Relaxed structures from a DFT study of gaseous NbCl; name: niobium monochloride

They can include metastable forms and fragments. An ion may have rearranged or come apart. Learned potentials proposed many of the starting structures.

The neutral form of NbCl (1 Cl and 1 Nb atoms, quintet), relaxed in ωB97X-D3(BJ):
2
pbc="F F F"
Nb 0.739 0.853 0.218
Cl -0.739 -0.853 -0.218

The cation of NbCl (1 Cl and 1 Nb atoms, charge +1, quartet), relaxed in ωB97X-D3(BJ):
2
pbc="F F F"
Nb 0.71 0.799 0.224
Cl -0.71 -0.799 -0.224

The anion of NbCl (1 Cl and 1 Nb atoms, charge -1, sextet), relaxed in ωB97X-D3(BJ):
2
pbc="F F F"
Nb 0.775 0.924 0.228
Cl -0.775 -0.924 -0.228
